Relaxed surfaces of HoFeI (R-3m)

Miller indices refer to the conventional cell with roughly a = 4.0 Å, c = 37.2 Å. A slab's termination, or an adsorbate's site, needn't be the most stable one. Unless it was free, the lattice is the bulk crystal's, which may come from another functional.

A (0001) slab (2 Fe, 2 Ho and 2 I atoms, net moment 2.1 μB), relaxed in RPBE:
6
Lattice="3.9235 0 0 -1.9618 3.3979 0 0 0 23.5008" pbc="T T F"
I 0 0 7.596
Ho 0 2.265 9.785
Fe 1.962 1.133 11.708
Fe 0 0 11.793
Ho 0 2.265 13.716
I 1.962 1.133 15.905

A (0001) slab with O added as an adsorbate (6 Fe, 6 Ho, 6 I and 1 O atoms, net moment 7.1 μB), relaxed in RPBE with the first 12 atoms held:
19
Lattice="0 6.7957 0 -5.8853 3.3979 0 0 0 23.5008" pbc="T T F"
I 0 0 6.346
I -1.962 3.398 6.346
I -3.924 6.796 6.346
Ho -3.924 2.265 8.535
Ho 0 2.265 8.535
Ho -1.962 5.663 8.535
Fe 0 0 10.543
Fe -1.962 1.133 10.458
Fe -1.962 3.398 10.543
Fe -3.924 4.53 10.458
Fe 0 4.53 10.458
Fe -3.924 6.796 10.543
O 0 0 12.469
Ho 0 2.2 12.614
Ho -3.98 2.298 12.614
Ho -1.905 5.696 12.614
I -2.04 1.178 14.811
I 0 4.441 14.811
I -3.846 4.575 14.811

A (0001) slab with CO added as an adsorbate (1 C, 6 Fe, 6 Ho, 6 I and 1 O atoms, net moment 6.4 μB), relaxed in RPBE with the first 12 atoms held:
20
Lattice="0 6.7957 0 -5.8853 3.3979 0 0 0 23.5008" pbc="T T F"
I 0 0 6.346
I -1.962 3.398 6.346
I -3.924 6.796 6.346
Ho -3.924 2.265 8.535
Ho 0 2.265 8.535
Ho -1.962 5.663 8.535
Fe 0 0 10.543
Fe -1.962 1.133 10.458
Fe -1.962 3.398 10.543
Fe -3.924 4.53 10.458
Fe 0 4.53 10.458
Fe -3.924 6.796 10.543
Ho -3.924 2.265 12.462
Ho 0 2.265 12.462
Ho -1.962 5.663 12.462
I -1.962 1.132 14.651
I -3.924 4.531 14.652
I 0 4.53 14.651
C -2.341 3.574 19.032
O -3.158 4.005 19.7

A (0001) slab with CO added as an adsorbate (1 C, 6 Fe, 6 Ho, 6 I and 1 O atoms, net moment 5.9 μB), relaxed in RPBE with the first 12 atoms held:
20
Lattice="0 6.7957 0 -5.8853 3.3979 0 0 0 23.5008" pbc="T T F"
I 0 0 6.346
I -1.962 3.398 6.346
I -3.924 6.796 6.346
Ho -3.924 2.265 8.535
Ho 0 2.265 8.535
Ho -1.962 5.663 8.535
Fe 0 0 10.543
Fe -1.962 1.133 10.458
Fe -1.962 3.398 10.543
Fe -3.924 4.53 10.458
Fe 0 4.53 10.458
Fe -3.924 6.796 10.543
C -4.931 3.949 11.869
Ho -1.673 5.83 12.685
Ho -3.641 2.166 12.759
Ho -5.83 5.957 12.758
O -5.369 3.696 13.111
I -1.732 1.357 14.993
I -3.398 4.833 14.987
I -5.575 8.014 14.993

A (0001) slab with H added as an adsorbate (6 Fe, 1 H, 6 Ho and 6 I atoms, net moment 6.8 μB), relaxed in RPBE with the first 12 atoms held:
19
Lattice="0 6.7957 0 -5.8853 3.3979 0 0 0 23.5008" pbc="T T F"
I 0 0 6.346
I -1.962 3.398 6.346
I -3.924 6.796 6.346
Ho -3.924 2.265 8.535
Ho 0 2.265 8.535
Ho -1.962 5.663 8.535
Fe 0 0 10.543
Fe -1.962 1.133 10.458
Fe -1.962 3.398 10.543
Fe -3.924 4.53 10.458
Fe 0 4.53 10.458
Fe -3.924 6.796 10.543
H 0 0 12.15
Ho -3.9 2.252 12.465
Ho 0 2.292 12.465
Ho -1.985 5.65 12.465
I -1.963 1.133 14.653
I -3.922 4.531 14.653
I 0 4.529 14.653

A (0001) slab with S added as an adsorbate (6 Fe, 6 Ho, 6 I and 1 S atoms, net moment 6.9 μB), relaxed in RPBE with the first 12 atoms held:
19
Lattice="0 6.7957 0 -5.8853 3.3979 0 0 0 23.5008" pbc="T T F"
I 0 0 6.346
I -1.962 3.398 6.346
I -3.924 6.796 6.346
Ho -3.924 2.265 8.535
Ho 0 2.265 8.535
Ho -1.962 5.663 8.535
Fe 0 0 10.543
Fe -1.962 1.133 10.458
Fe -1.962 3.398 10.543
Fe -3.924 4.53 10.458
Fe 0 4.53 10.458
Fe -3.924 6.796 10.543
Ho -0.015 2.274 12.502
Ho -1.947 5.672 12.502
Ho -3.924 9.044 12.502
S -3.924 4.53 13.971
I -1.962 1.133 14.666
I 0 4.53 14.666
I -3.924 4.53 16.571

A (0001) slab (6 Fe, 6 Ho and 6 I atoms, net moment 6.4 μB), relaxed in RPBE with the first 12 atoms held:
18
Lattice="0 6.7957 0 -5.8853 3.3979 0 0 0 23.5008" pbc="T T F"
I 0 0 6.346
I -1.962 3.398 6.346
I -3.924 6.796 6.346
Ho -3.924 2.265 8.535
Ho 0 2.265 8.535
Ho -1.962 5.663 8.535
Fe 0 0 10.543
Fe -1.962 1.133 10.458
Fe -1.962 3.398 10.543
Fe -3.924 4.53 10.458
Fe 0 4.53 10.458
Fe -3.924 6.796 10.543
Ho -3.924 2.267 12.464
Ho -5.884 5.662 12.464
Ho -1.963 5.662 12.464
I -1.962 1.133 14.651
I -3.924 4.53 14.657
I 0 4.53 14.651

A (0001) slab (2 Fe, 2 Ho and 2 I atoms, net moment 2.4 μB), relaxed in r2SCAN+rVV10:
6
Lattice="3.9198 0 0 -1.9599 3.3947 0 0 0 23.435" pbc="T T F"
I 0 0 7.67
Ho 0 2.263 9.796
Fe 1.96 1.132 11.677
Fe 0 0 11.758
Ho 0 2.263 13.639
I 1.96 1.132 15.765
